Relaxed structures from a DFT study of an adlayer of (CH3)3CN on Si-terminated Mo3Si(110)

They can include metastable forms and reference structures, such as a clean host or a free molecule. Learned potentials proposed many of the starting structures, and made any amorphous part.

A slab (C36H81Mo72N9Si36), relaxed in rev-vdW-DF2 with the first 48 atoms held:
234
Lattice="14.6733 0 0 -4.8911 13.8341 0 0 0 25" pbc="T T F"
Si 7.337 0 6
Si 3.261 1.153 6
Si -0.815 2.306 6
Si 9.782 3.459 6
Si 5.706 4.611 6
Si 1.63 5.764 6
Si -2.446 6.917 6
Si 8.152 8.07 6
Si 4.076 9.223 6
Si 0 10.376 6
Si -4.076 11.528 6
Si 6.522 12.681 6
Mo 0.815 0.288 6.865
Mo 9.782 0.865 6.865
Mo 7.337 2.594 6.865
Mo 1.63 3.17 6.865
Mo -0.815 4.9 6.865
Mo 8.152 5.476 6.865
Mo 5.706 7.205 6.865
Mo 0 7.782 6.865
Mo -2.446 9.511 6.865
Mo 6.521 10.087 6.865
Mo 4.076 11.817 6.865
Mo -1.63 12.393 6.865
Mo 5.299 0.576 7.729
Mo 12.635 0.576 7.729
Mo 4.484 2.882 7.729
Mo 11.82 2.882 7.729
Mo 3.668 5.188 7.729
Mo 11.005 5.188 7.729
Mo 2.853 7.493 7.729
Mo 10.19 7.493 7.729
Mo 2.038 9.799 7.729
Mo 9.375 9.799 7.729
Mo 1.223 12.105 7.729
Mo 8.559 12.105 7.729
Mo 8.152 0.288 8.594
Mo 2.446 0.865 8.594
Mo 0 2.594 8.594
Mo 8.967 3.17 8.594
Mo 6.522 4.9 8.594
Mo 0.815 5.476 8.594
Mo -1.63 7.205 8.594
Mo 7.337 7.782 8.594
Mo 4.891 9.511 8.594
Mo -0.815 10.087 8.594
Mo -3.261 11.817 8.594
Mo 5.706 12.393 8.594
Si 6.538 2.338 9.445
Si 2.426 3.475 9.431
Si 13.039 4.6 9.434
Si 4.907 6.95 9.445
Si 0.795 8.086 9.431
Si 11.408 9.212 9.434
Si 3.277 11.561 9.445
Si -0.835 12.697 9.431
Si 9.778 13.823 9.434
Si 10.598 1.111 9.476
Si 8.967 5.722 9.476
Si 7.337 10.334 9.476
Mo 4.15 1.513 10.332
Mo 12.966 1.972 10.325
Mo 4.796 4.292 10.268
Mo 2.519 6.124 10.331
Mo 11.335 6.583 10.325
Mo 3.166 8.904 10.268
Mo 0.889 10.736 10.332
Mo 9.705 11.195 10.325
Mo 1.536 13.515 10.268
Mo 10.68 3.714 10.361
Mo 9.05 8.325 10.361
Mo 7.42 12.937 10.361
Mo 8.524 1.693 11.082
Mo 1.18 1.802 11.126
Mo 6.893 6.305 11.082
Mo -0.45 6.414 11.126
Mo 5.263 10.916 11.082
Mo -2.08 11.025 11.126
Mo 0.396 4.122 11.154
Mo -1.235 8.733 11.154
Mo -2.865 13.345 11.154
Mo 7.793 4.029 11.331
Mo 6.163 8.641 11.331
Mo 4.533 13.252 11.331
Mo 3.106 3.904 12.117
Mo 12.328 4.425 12.107
Mo 1.476 8.516 12.117
Mo 10.698 9.036 12.107
Mo -0.154 13.127 12.117
Mo 9.067 13.648 12.107
Mo 5.744 2.038 12.18
Mo 4.114 6.649 12.18
Mo 2.483 11.26 12.18
Mo 11.418 1.306 12.315
Mo 9.788 5.918 12.315
Mo 8.158 10.529 12.315
Si 5.616 4.607 12.563
Si 3.985 9.219 12.563
Si 2.355 13.83 12.563
Si 3.162 1.413 12.691
Si -0.848 2.409 12.683
Si 9.958 3.167 12.738
Si 1.532 6.024 12.691
Si -2.478 7.02 12.683
Si 8.327 7.779 12.738
Si -0.098 10.635 12.691
Si -4.109 11.631 12.683
Si 6.697 12.39 12.738
N 8.805 4.271 13.41
N 7.175 8.882 13.41
N 5.545 13.493 13.41
N 4.526 0.883 13.681
N 2.896 5.495 13.681
N 1.265 10.107 13.682
N 13.316 1.078 13.76
N 11.685 5.69 13.76
N 10.055 10.301 13.76
H 7.223 2.336 14.256
H 5.592 6.947 14.258
H 3.962 11.56 14.258
H 8.649 1.313 14.352
H 7.016 5.922 14.351
H 5.386 10.534 14.351
H 1.135 1.442 14.517
H -0.496 6.052 14.518
H -2.127 10.664 14.519
H 2.022 3.338 14.643
H 6.125 3.662 14.621
H 0.39 7.949 14.643
H 4.495 8.275 14.619
H -1.24 12.561 14.643
H 2.866 12.888 14.622
H -1.206 3.826 14.711
H -2.836 8.438 14.712
H -4.464 13.05 14.709
C 8.215 4.207 14.794
C 6.585 8.818 14.794
C 4.956 13.43 14.794
C 7.073 3.21 14.906
C 5.441 7.822 14.906
C 3.812 12.435 14.907
H 4.486 3.874 14.991
H 2.855 8.484 14.991
H 1.224 13.095 14.991
C 9.325 0.96 15.136
H 11.828 3.314 15.068
H 0.836 4.573 15.102
C 7.692 5.57 15.135
H 10.197 7.926 15.066
H -0.795 9.185 15.102
C 6.062 10.182 15.135
H 8.57 12.537 15.068
H -2.425 13.796 15.102
C 4.503 0.62 15.155
C 13.827 0.866 15.174
H 10.163 1.659 15.203
C 2.873 5.231 15.155
C 12.196 5.477 15.175
H 8.529 6.27 15.202
C 1.242 9.842 15.155
C 10.565 10.088 15.174
H 6.9 10.881 15.202
C 0.432 1.659 15.335
H 0.191 2.718 15.33
C 1.826 4.161 15.341
C -1.199 6.269 15.336
H -1.439 7.328 15.332
C 0.195 8.773 15.341
C -2.83 10.88 15.337
H -3.07 11.939 15.332
C -1.435 13.384 15.341
H 6.621 0.899 15.444
C 12.6 4.033 15.351
H 4.99 5.513 15.447
C 10.969 8.645 15.351
H 3.359 10.123 15.445
C 9.342 13.257 15.351
H 10.249 3.93 15.545
H 8.618 8.537 15.547
H 6.99 13.151 15.545
C 5.861 0.131 15.591
C 4.231 4.744 15.592
C 2.6 9.354 15.591
H 3.225 2.285 15.742
H 1.594 6.897 15.741
H -0.036 11.508 15.743
H 6.975 2.873 15.949
C 9.228 3.855 15.904
H 5.342 7.487 15.949
C 7.596 8.465 15.905
C 5.969 13.077 15.904
H 3.714 12.098 15.95
H 8.792 0.925 16.099
H 11.918 1.592 16.064
C 4.115 1.76 16.087
H 7.158 5.535 16.098
H 10.286 6.205 16.064
C 2.483 6.371 16.087
H 5.529 10.147 16.098
H 8.654 10.814 16.062
C 0.854 10.982 16.087
H 4.933 2.464 16.235
H 3.3 7.076 16.238
H 1.671 11.687 16.237
H 0.917 1.423 16.297
H 9.073 2.861 16.314
H -0.715 6.032 16.298
H 7.439 7.471 16.316
H -2.346 10.643 16.299
H 5.813 12.083 16.314
C 12.919 1.286 16.366
H 1.807 3.787 16.376
H 12.889 3.88 16.398
C 11.287 5.898 16.366
H 0.176 8.398 16.376
H 11.256 8.491 16.398
C 9.655 10.509 16.365
H -1.454 13.01 16.376
H 9.632 13.104 16.396
H 4.219 4.463 16.657
H 9.103 4.554 16.738
H 2.589 9.074 16.656
H 7.473 9.165 16.739
H 0.959 13.685 16.656
H 5.846 13.777 16.739
H 13.379 2.116 16.912
H 11.747 6.728 16.912
H 10.114 11.34 16.912
H 12.818 0.461 17.08
H 3.884 1.321 17.071
H 11.186 5.073 17.08
H 2.251 5.931 17.071
H 9.555 9.684 17.08
H 0.622 10.542 17.072

A slab (C36H81Mo72N9Si36), relaxed in rev-vdW-DF2 with the first 48 atoms held:
234
Lattice="14.6733 0 0 -4.8911 13.8341 0 0 0 25" pbc="T T F"
Si 7.337 0 6
Si 3.261 1.153 6
Si -0.815 2.306 6
Si 9.782 3.459 6
Si 5.706 4.611 6
Si 1.63 5.764 6
Si -2.446 6.917 6
Si 8.152 8.07 6
Si 4.076 9.223 6
Si 0 10.376 6
Si -4.076 11.528 6
Si 6.522 12.681 6
Mo 0.815 0.288 6.865
Mo 9.782 0.865 6.865
Mo 7.337 2.594 6.865
Mo 1.63 3.17 6.865
Mo -0.815 4.9 6.865
Mo 8.152 5.476 6.865
Mo 5.706 7.205 6.865
Mo 0 7.782 6.865
Mo -2.446 9.511 6.865
Mo 6.521 10.087 6.865
Mo 4.076 11.817 6.865
Mo -1.63 12.393 6.865
Mo 5.299 0.576 7.729
Mo 12.635 0.576 7.729
Mo 4.484 2.882 7.729
Mo 11.82 2.882 7.729
Mo 3.668 5.188 7.729
Mo 11.005 5.188 7.729
Mo 2.853 7.493 7.729
Mo 10.19 7.493 7.729
Mo 2.038 9.799 7.729
Mo 9.375 9.799 7.729
Mo 1.223 12.105 7.729
Mo 8.559 12.105 7.729
Mo 8.152 0.288 8.594
Mo 2.446 0.865 8.594
Mo 0 2.594 8.594
Mo 8.967 3.17 8.594
Mo 6.522 4.9 8.594
Mo 0.815 5.476 8.594
Mo -1.63 7.205 8.594
Mo 7.337 7.782 8.594
Mo 4.891 9.511 8.594
Mo -0.815 10.087 8.594
Mo -3.261 11.817 8.594
Mo 5.706 12.393 8.594
Si 10.619 1.161 9.425
Si 6.521 2.305 9.437
Si 2.46 3.459 9.418
Si 13.033 4.609 9.425
Si 8.96 5.747 9.434
Si 4.903 6.921 9.429
Si -3.247 9.213 9.445
Si 7.332 10.353 9.432
Si 3.252 11.526 9.425
Si 0.031 0.012 9.465
Si 0.78 8.088 9.47
Si -0.844 12.7 9.484
Mo 4.824 4.291 10.349
Mo 2.531 6.102 10.262
Mo 11.311 6.594 10.299
Mo 9.045 8.367 10.344
Mo 3.168 8.905 10.336
Mo 9.675 11.228 10.269
Mo 7.437 12.99 10.314
Mo 1.553 13.52 10.315
Mo 4.151 1.499 10.353
Mo 12.94 2.031 10.392
Mo 10.717 3.767 10.364
Mo 0.877 10.733 10.357
Mo 8.586 1.671 11.115
Mo 1.21 1.755 11.111
Mo 7.792 3.979 11.142
Mo 0.438 4.067 11.057
Mo -0.477 6.305 11.122
Mo 5.321 10.877 11.095
Mo -2.106 10.953 11.107
Mo 4.519 13.203 11.108
Mo 6.927 6.259 11.159
Mo 6.132 8.579 11.163
Mo -1.256 8.667 11.285
Mo -2.822 13.299 11.348
Mo 11.273 1.239 12.131
Mo 4.179 6.585 12.084
Mo 1.443 8.257 12.107
Mo 8.102 10.499 12.148
Mo 2.658 11.219 12.142
Mo 5.905 1.981 12.151
Mo 3.192 3.871 12.203
Mo 9.705 5.882 12.153
Mo 10.595 8.979 12.18
Mo 8.955 13.587 12.174
Mo -0.046 13.023 12.292
Mo 12.277 4.384 12.415
Si 1.582 5.83 12.58
Si 12.126 6.912 12.62
Si 10.473 11.524 12.579
Si 6.55 12.466 12.642
Si 3.301 1.482 12.713
Si -0.705 2.297 12.705
Si 9.879 3.308 12.667
Si 5.745 4.471 12.743
Si 8.178 7.877 12.717
Si 4.053 9.054 12.701
Si -0.029 10.644 12.68
Si 2.507 13.684 12.652
N -1.81 13.703 13.343
N -0.066 9.056 13.378
N 4.375 5.144 13.692
N 8.885 9.166 13.723
N 7.087 13.755 13.725
N 6.261 0.589 13.797
N 10.433 4.632 13.778
N 3.167 10.081 13.844
N 13.452 3.347 13.961
H 1.335 3.051 14.342
H 8.285 2.117 14.358
H -0.521 5.841 14.409
H 4.815 12.137 14.363
H -2.454 11.389 14.49
H 8.072 4.001 14.63
H 5.777 9.822 14.577
H 8.824 0.474 14.679
H 1.146 1.132 14.693
H 1.397 4.761 14.687
H -2.397 9.04 14.66
H 8.02 11.435 14.696
H -3.957 12.291 14.72
H 9.492 13.488 14.664
H 6.062 6.747 14.799
H 3.443 7.387 14.771
H 10.783 7.661 14.846
C -2.158 13.49 14.785
H 10.196 2.197 14.859
H 0.76 7.021 14.856
H -1.847 7.371 14.864
C -0.285 8.886 14.861
H 3.168 12.435 14.885
H 6.072 2.954 14.998
C -2.915 12.222 15.036
C 8.202 1.29 15.07
C 0.997 3.808 15.055
H 9.248 6.852 15.075
C 4.083 11.905 15.147
C 6.748 0.91 15.213
H 13.741 1.228 15.17
C -0.528 3.867 15.179
C 10.148 4.347 15.244
H 12.661 5.401 15.205
C 4.364 5.463 15.167
C -1.677 8.402 15.187
H 1.757 8.431 15.164
C 9.117 8.985 15.199
C 3.773 10.424 15.182
H 0.735 10.769 15.198
H -0.235 12.616 15.151
C 7.428 13.472 15.17
C 1.986 0.859 15.335
H 11.713 2.912 15.299
C -0.933 5.317 15.277
C 13.714 0.158 15.377
H 2.668 1.717 15.394
C 8.641 4.46 15.449
H 6.464 5.134 15.424
H 2.345 6.157 15.409
C 9.853 7.696 15.415
C 0.792 7.972 15.38
H 4.842 8.552 15.404
C 5.047 9.627 15.375
H 10.978 10.044 15.397
H -1.028 10.841 15.403
H 6.41 11.59 15.422
C 7.424 11.982 15.437
H 4.526 0.502 15.475
C 10.642 2.948 15.511
H 3.688 3.413 15.476
H 8.341 5.509 15.499
C 5.758 5.962 15.507
C 3.358 6.55 15.472
H 7.129 8.175 15.502
C -0.144 10.23 15.567
C -0.878 13.39 15.564
H 9.571 11.065 15.724
C 6.063 2.154 15.752
C 9.98 10.065 15.829
H 10.363 0.301 15.925
H 1.575 12.65 15.921
H 8.592 1.598 16.047
H 5.029 1.976 16.047
H 1.457 3.609 16.029
H 11.258 6.128 16.038
C 7.827 8.852 16
C 4.003 4.272 16.078
H -2.916 11.996 16.113
H 4.447 12.265 16.119
C 11.402 0.242 16.244
H -0.585 5.789 16.208
H 7.348 9.811 16.162
H -1.867 8.461 16.273
H 5.49 9.896 16.342
C 1.769 13.647 16.317
H 1.615 0.656 16.352
H 8.35 3.987 16.4
C 10.819 5.194 16.368
H 7.839 11.806 16.441
H 9.188 13.803 16.4
H 11.746 1.228 16.549
H 5.806 6.357 16.535
H 3.511 6.908 16.504
H 10.059 7.593 16.486
H 0.696 7.801 16.465
C 2.96 10.172 16.474
H 2.035 10.744 16.534
H 6.598 2.505 16.65
H 10.44 2.684 16.558
C -0.823 3.186 16.554
H 2.741 9.114 16.642
H -1.082 13.183 16.627
H -0.274 2.248 16.677
H 4.849 3.979 16.706
H -0.042 10.075 16.654
H 12.796 3.001 16.766
H 3.178 4.538 16.752
H 11.607 4.625 16.872
H 10.08 9.853 16.907
H 2.721 13.606 16.863
H 8.062 8.427 16.99
H 5.879 0.04 17.052
H 10.062 5.435 17.128
H 6.549 13.435 17.139
H -0.448 3.873 17.329
H 3.595 10.507 17.309

A slab (C40H90Mo72N10Si36), relaxed in rev-vdW-DF2 with the first 48 atoms held:
248
Lattice="14.6733 0 0 -4.8911 13.8341 0 0 0 25" pbc="T T F"
Si 7.337 0 6
Si 3.261 1.153 6
Si -0.815 2.306 6
Si 9.782 3.459 6
Si 5.706 4.611 6
Si 1.63 5.764 6
Si -2.446 6.917 6
Si 8.152 8.07 6
Si 4.076 9.223 6
Si 0 10.376 6
Si -4.076 11.528 6
Si 6.522 12.681 6
Mo 0.815 0.288 6.865
Mo 9.782 0.865 6.865
Mo 7.337 2.594 6.865
Mo 1.63 3.17 6.865
Mo -0.815 4.9 6.865
Mo 8.152 5.476 6.865
Mo 5.706 7.205 6.865
Mo 0 7.782 6.865
Mo -2.446 9.511 6.865
Mo 6.521 10.087 6.865
Mo 4.076 11.817 6.865
Mo -1.63 12.393 6.865
Mo 5.299 0.576 7.729
Mo 12.635 0.576 7.729
Mo 4.484 2.882 7.729
Mo 11.82 2.882 7.729
Mo 3.668 5.188 7.729
Mo 11.005 5.188 7.729
Mo 2.853 7.493 7.729
Mo 10.19 7.493 7.729
Mo 2.038 9.799 7.729
Mo 9.375 9.799 7.729
Mo 1.223 12.105 7.729
Mo 8.559 12.105 7.729
Mo 8.152 0.288 8.594
Mo 2.446 0.865 8.594
Mo 0 2.594 8.594
Mo 8.967 3.17 8.594
Mo 6.522 4.9 8.594
Mo 0.815 5.476 8.594
Mo -1.63 7.205 8.594
Mo 7.337 7.782 8.594
Mo 4.891 9.511 8.594
Mo -0.815 10.087 8.594
Mo -3.261 11.817 8.594
Mo 5.706 12.393 8.594
Si 0.011 0.007 9.421
Si 10.604 1.145 9.442
Si 6.532 2.317 9.43
Si 2.465 3.474 9.438
Si 7.352 10.375 9.431
Si 3.284 11.537 9.417
Si -1.62 4.639 9.478
Si 8.955 5.738 9.458
Si 4.956 6.897 9.457
Si 0.814 8.071 9.459
Si -3.223 9.251 9.467
Si -0.836 12.678 9.454
Mo 2.537 6.096 10.246
Mo 9.081 8.373 10.229
Mo 4.176 1.514 10.296
Mo 12.93 2.019 10.34
Mo 4.805 4.244 10.343
Mo 3.212 8.911 10.331
Mo 0.897 10.706 10.273
Mo 9.682 11.21 10.31
Mo 7.455 12.969 10.28
Mo 1.551 13.495 10.335
Mo 10.73 3.745 10.392
Mo 11.368 6.562 10.354
Mo 8.555 1.685 11.101
Mo 1.246 1.773 11.087
Mo 0.405 4.042 11.103
Mo -1.199 8.691 11.121
Mo -2.842 13.291 11.103
Mo 4.537 13.258 11.139
Mo 7.746 4.029 11.156
Mo 6.194 8.685 11.167
Mo 5.339 10.927 11.151
Mo 6.99 6.329 11.307
Mo -0.346 6.387 11.344
Mo -2.073 11.004 11.302
Mo 4.269 6.647 12.024
Mo 2.627 11.181 12.045
Mo 5.843 1.933 12.135
Mo 10.681 9.047 12.134
Mo 9.058 13.683 12.076
Mo 9.739 6.036 12.164
Mo 1.581 8.438 12.178
Mo -0.081 13.014 12.184
Mo 11.45 1.403 12.294
Mo 12.127 4.351 12.499
Si 3.271 1.209 12.617
Si -0.777 2.468 12.648
Si 2.002 5.55 12.607
Si 8.325 8.216 12.563
Si 0.074 10.458 12.59
Si 6.56 12.681 12.622
Si 9.672 3.435 12.667
Si 5.425 4.362 12.745
Si -2.473 7.033 12.665
Si 4.148 9.117 12.744
Si 10.155 11.569 12.705
Si 2.521 13.705 12.681
N 5.931 5.99 13.222
N 0.806 6.709 13.187
Mo 7.826 10.627 13.215
N -3.112 10.694 13.298
Mo 3.163 3.522 13.506
N 6.067 0.335 13.732
N 13.408 1.152 13.697
N 2.817 9.759 13.726
N 10.873 2.823 13.816
N 11.311 6.003 13.806
H -2.481 13.106 13.99
H -4.171 13.584 14.251
H 9.79 0.328 14.377
H 1.38 1.389 14.428
H -1.176 5.258 14.41
H 3.829 12.127 14.435
H -0.992 12.247 14.399
H 8.419 2.02 14.486
H 6.68 2.599 14.516
H 0.432 4.519 14.521
H 8.076 7.097 14.461
C 0.493 6.629 14.629
H -1.245 7.896 14.553
H 6.775 8.305 14.56
H 11.292 8.466 14.618
H 7.387 4.52 14.694
C 6.141 6.254 14.686
H 0.323 8.699 14.683
H -1.011 9.907 14.732
C -2.759 11.076 14.722
H 1.369 11.949 14.719
C -2.046 12.4 14.693
H 9.023 5.503 14.81
H 11.484 0.358 14.854
C 0.749 0.627 14.903
C -0.198 5.327 14.907
C 7.125 7.346 14.94
H 2.426 7.448 14.93
H 4.394 7.494 14.864
H 9.585 8.113 14.866
H 4.93 10.831 14.858
C -0.263 7.844 15.036
N 7.543 10.465 14.971
C 10.495 0.721 15.121
C 13.999 1.097 15.089
C 2.811 10.345 15.114
H 0.68 10.373 15.112
C 6.124 0.638 15.22
C 10.424 2.246 15.154
H 5.072 2.494 15.2
H 8.752 3.613 15.175
H 4.128 5.768 15.194
C 10.929 6.408 15.215
C 10.588 7.895 15.24
C 3.995 11.316 15.157
C 6.099 2.141 15.321
C 8.954 2.555 15.277
H 13.236 3.119 15.349
N 2.988 3.471 15.292
C 6.62 4.973 15.323
H 2.318 5.709 15.279
C 4.82 6.6 15.335
C 1.491 11.062 15.342
H 9.985 11.97 15.29
H 8.247 0.096 15.389
H 5.776 4.29 15.385
C 1.808 6.666 15.373
C -1.791 10.167 15.444
H 8.235 12.988 15.421
H 4.011 0.542 15.491
H 0.322 2.954 15.472
H 10.099 10.236 15.523
C 10.662 11.166 15.584
C -0.632 2.485 15.723
C 9.697 5.647 15.66
H 5.483 9.15 15.703
H -2.065 12.822 15.7
H 1.194 0.345 15.859
H -2.233 9.266 15.863
C 7.337 0.082 15.98
C 13.366 0.058 15.996
C 4.909 0.173 15.993
H -0.347 5.186 15.981
H 7.316 7.426 16.014
H 10.226 0.318 16.112
H 9.958 4.68 16.077
H -0.373 7.924 16.126
H -0.03 12.923 16.111
H 3.601 8.578 16.247
H 4.123 11.752 16.157
H 8.574 2.234 16.251
H 6.496 2.485 16.283
H 11.603 3.712 16.292
H 7.016 5.125 16.34
H 12.383 5.19 16.344
C 11.96 6.193 16.339
H -1.897 6.91 16.318
H 10.657 8.27 16.27
C 2.861 9.372 16.313
H -1.33 10.723 16.275
H 2.283 12.902 16.33
C 11.125 2.747 16.433
H 9.166 6.208 16.443
H 4.95 6.779 16.415
H 1.647 6.886 16.434
C 7.226 10.3 16.422
H 1.381 11.321 16.405
H 12.467 0.385 16.517
H 1.878 8.923 16.475
H 6.295 12.282 16.541
C 5.946 9.45 16.64
H -3.708 11.34 16.631
H 2.861 1.19 16.749
H 11.884 2.057 16.799
H -0.704 2.441 16.822
C 2.925 3.391 16.789
H 8.65 8.664 16.826
H 9.208 13.623 16.773
H 7.499 0.695 16.879
H 1.009 4.476 16.933
H 4.957 0.615 17
H 4.741 4.581 17.126
C 6.962 11.643 17.128
H 1.324 1.955 17.197
H 10.379 2.856 17.236
H 6.161 8.541 17.215
C 8.352 9.63 17.241
H 3.086 9.973 17.208
H 5.211 10.025 17.208
C 2.411 2.023 17.283
H 11.424 6.33 17.293
H 9.233 10.269 17.339
H 7.892 12.17 17.343
H 4.982 2.828 17.371
C 1.975 4.424 17.435
C 4.279 3.655 17.482
H 2.425 5.419 17.476
H 6.479 11.428 18.094
H 2.669 1.926 18.349
H 7.956 9.456 18.254
H 1.801 4.096 18.471
H 4.079 3.775 18.557

A slab (C40H90Mo72N10Si36), relaxed in rev-vdW-DF2 with the first 48 atoms held:
248
Lattice="14.6733 0 0 -4.8911 13.8341 0 0 0 25" pbc="T T F"
Si 7.337 0 6
Si 3.261 1.153 6
Si -0.815 2.306 6
Si 9.782 3.459 6
Si 5.706 4.611 6
Si 1.63 5.764 6
Si -2.446 6.917 6
Si 8.152 8.07 6
Si 4.076 9.223 6
Si 0 10.376 6
Si -4.076 11.528 6
Si 6.522 12.681 6
Mo 0.815 0.288 6.865
Mo 9.782 0.865 6.865
Mo 7.337 2.594 6.865
Mo 1.63 3.17 6.865
Mo -0.815 4.9 6.865
Mo 8.152 5.476 6.865
Mo 5.706 7.205 6.865
Mo 0 7.782 6.865
Mo -2.446 9.511 6.865
Mo 6.521 10.087 6.865
Mo 4.076 11.817 6.865
Mo -1.63 12.393 6.865
Mo 5.299 0.576 7.729
Mo 12.635 0.576 7.729
Mo 4.484 2.882 7.729
Mo 11.82 2.882 7.729
Mo 3.668 5.188 7.729
Mo 11.005 5.188 7.729
Mo 2.853 7.493 7.729
Mo 10.19 7.493 7.729
Mo 2.038 9.799 7.729
Mo 9.375 9.799 7.729
Mo 1.223 12.105 7.729
Mo 8.559 12.105 7.729
Mo 8.152 0.288 8.594
Mo 2.446 0.865 8.594
Mo 0 2.594 8.594
Mo 8.967 3.17 8.594
Mo 6.522 4.9 8.594
Mo 0.815 5.476 8.594
Mo -1.63 7.205 8.594
Mo 7.337 7.782 8.594
Mo 4.891 9.511 8.594
Mo -0.815 10.087 8.594
Mo -3.261 11.817 8.594
Mo 5.706 12.393 8.594
Si 0.003 0.002 9.407
Si 10.599 1.137 9.449
Si 6.527 2.323 9.427
Si 2.472 3.476 9.434
Si 7.346 10.372 9.443
Si 3.282 11.529 9.425
Si -1.624 4.643 9.464
Si 8.96 5.736 9.463
Si 4.971 6.903 9.464
Si 0.821 8.072 9.451
Si -3.228 9.261 9.469
Si -0.847 12.677 9.457
Mo 2.554 6.102 10.24
Mo 9.066 8.377 10.244
Mo 4.17 1.514 10.3
Mo 12.923 2.006 10.318
Mo 4.814 4.25 10.345
Mo 11.363 6.602 10.334
Mo 3.216 8.908 10.338
Mo 0.902 10.703 10.281
Mo 9.67 11.22 10.301
Mo 7.432 12.972 10.303
Mo 1.546 13.487 10.331
Mo 10.712 3.73 10.385
Mo 8.527 1.662 11.083
Mo 1.228 1.776 11.073
Mo 0.428 4.061 11.091
Mo -1.177 8.715 11.119
Mo -2.856 13.292 11.119
Mo 4.517 13.252 11.143
Mo 7.791 4.004 11.172
Mo 6.206 8.667 11.189
Mo 5.33 10.917 11.163
Mo 7.031 6.31 11.317
Mo -0.334 6.418 11.316
Mo -2.091 11.012 11.34
Mo 4.288 6.614 12.03
Mo 9.073 13.704 12.047
Mo 5.845 1.929 12.133
Mo 10.677 9.048 12.122
Mo 2.611 11.159 12.087
Mo 12.331 4.502 12.16
Mo 9.806 5.97 12.156
Mo 1.581 8.447 12.195
Mo -0.079 13.018 12.163
Mo 11.438 1.34 12.363
Si 3.244 1.2 12.622
Si -0.846 2.489 12.592
Si 2.006 5.585 12.598
Si 8.36 8.164 12.602
Si 0.07 10.476 12.606
Si 9.764 3.322 12.734
Si 5.494 4.34 12.741
Si -2.484 7.104 12.696
Si 4.167 9.118 12.734
Si 10.117 11.574 12.697
Si 6.526 12.664 12.657
Si 2.494 13.675 12.704
N 5.994 5.973 13.209
N 0.799 6.716 13.198
Mo 7.815 10.596 13.182
N -3.197 10.674 13.337
Mo 3.189 3.558 13.431
N 13.349 1.123 13.616
N 6.019 0.375 13.698
N 11.473 5.853 13.733
N 2.835 9.641 13.773
N 10.522 2.34 13.986
H 1.152 0.766 14.224
H -2.382 13.004 14.237
H -1.07 5.111 14.316
H 8.019 1.728 14.396
H 0.571 4.454 14.541
H 9.04 5.437 14.507
H 3.5 12.078 14.515
H 4.627 13.672 14.462
H 0.897 2.446 14.629
C 0.471 6.583 14.633
H 8.191 7.016 14.623
H -0.088 8.614 14.591
C 6.179 6.233 14.678
H -1.46 7.532 14.706
H 6.924 8.261 14.676
H -0.876 10.735 14.66
H -4.065 12.827 14.735
H 6.346 2.545 14.828
H 7.338 4.44 14.758
H 4.506 7.584 14.758
H 9.951 7.865 14.798
C -2.986 11.005 14.803
H 1.159 11.557 14.793
C 0.67 1.423 14.95
C -0.132 5.23 14.87
N 7.569 10.434 14.94
H 4.821 10.975 14.865
C 13.841 1.21 15.021
C 7.207 7.268 15.024
H 2.364 7.498 15.014
C -3.044 12.503 14.95
H 4.117 5.877 15.061
C -0.437 7.693 15.062
H -0.432 12.66 15.097
H 6.262 13.826 15.097
H 3.664 0.416 15.162
C 5.807 0.501 15.196
H 8.422 3.255 15.182
N 2.992 3.543 15.211
H 10.019 4.157 15.221
C 11.015 6.017 15.17
C 4.849 6.663 15.246
H 9.998 9.677 15.21
C 2.799 10.18 15.187
C 3.833 11.297 15.212
H 8.548 12.91 15.217
C 10.112 0.279 15.271
C 9.968 1.788 15.272
C 8.518 2.176 15.262
H 4.687 2.332 15.289
H -0.888 3.322 15.294
C 6.556 4.925 15.342
C 9.753 5.204 15.313
H 2.329 5.746 15.289
H 0.716 9.896 15.256
C -1.691 10.476 15.342
H 12.214 2.565 15.357
H 5.682 4.273 15.363
C 1.77 6.674 15.409
H 11.595 8.098 15.389
C 1.407 10.714 15.441
C 5.696 1.985 15.494
C 10.71 7.465 15.479
H -1.733 9.397 15.459
C -0.392 13.658 15.542
H 5.475 9.268 15.577
H 2.975 13.691 15.643
C 13.251 2.451 15.661
C 10.557 10.477 15.687
C 8.605 13.815 15.837
H 1.112 1.272 15.938
H -0.328 5.093 15.932
H 9.839 11.27 15.915
H -2.807 12.803 15.983
H 12.32 4.529 16.123
H 7.308 7.291 16.116
C 1.992 13.701 16.096
H 8.026 1.883 16.187
H -0.463 7.81 16.157
H 3.928 11.736 16.214
H 4.899 13.7 16.238
H 12.536 0.11 16.338
H 9.26 5.38 16.282
C 11.947 5.538 16.294
H 4.933 6.831 16.329
H 3.73 8.466 16.337
H -1.475 10.919 16.327
H 6.91 5.069 16.376
C 2.971 9.238 16.412
C 7.265 10.243 16.387
H 1.735 12.685 16.372
H 5.963 2.227 16.532
H -1.889 6.219 16.467
H 1.582 6.834 16.48
H 10.353 7.544 16.516
C 5.914 9.513 16.543
H 1.276 10.99 16.497
H 10.974 10.107 16.635
H 6.405 12.237 16.64
H -0.506 13.55 16.633
H 9.36 13.662 16.624
C 10.498 2.238 16.684
C 2.877 3.481 16.711
H 8.693 8.575 16.677
H 2.019 8.765 16.66
H 2.663 1.278 16.763
H 13.331 2.428 16.759
H 0.689 3.242 16.767
H 10.761 3.293 16.776
H 6.944 0.434 17.037
H 11.348 1.642 17.028
H 1.247 4.913 17.027
H 6.014 8.583 17.114
H 5.216 10.154 17.083
C 7.117 11.573 17.14
C 1.469 3.863 17.209
H 4.888 4.257 17.17
H 3.6 5.493 17.213
H 11.35 5.527 17.22
C 8.311 9.447 17.207
C 3.157 2.081 17.311
H 3.223 9.884 17.266
H 8.078 12.075 17.268
H 4.223 1.857 17.365
H 9.675 2.046 17.39
C 3.842 4.447 17.425
H 9.151 10.068 17.523
H 7.808 9.1 18.122
H 6.728 11.343 18.145
H 2.769 2.076 18.34
H 1.447 3.709 18.298
H 3.727 4.29 18.509
